Relaxed structures: La4P2S3

In La4P2S3, every S atom was replaced by O, Se or Te. Each began in the structure of La4P2S3, and the atoms and the lattice relaxed within its symmetry.

La4P2Se3 (P-6m2), held on the lattice of La4P2S3, relaxed in PBE (VASP):
{"group": "P-6m2", "cell": {"a": 8.625, "c": 4.076}, "sites": [["La", "1c", "1/3", "2/3", 0], ["La", "3k", 0.3353, 0.1676, 0.5], ["P", "1a", 0, 0, 0], ["P", "1e", "2/3", "1/3", 0], ["Se", "3k", 0.2002, 0.4003, 0.5]]}
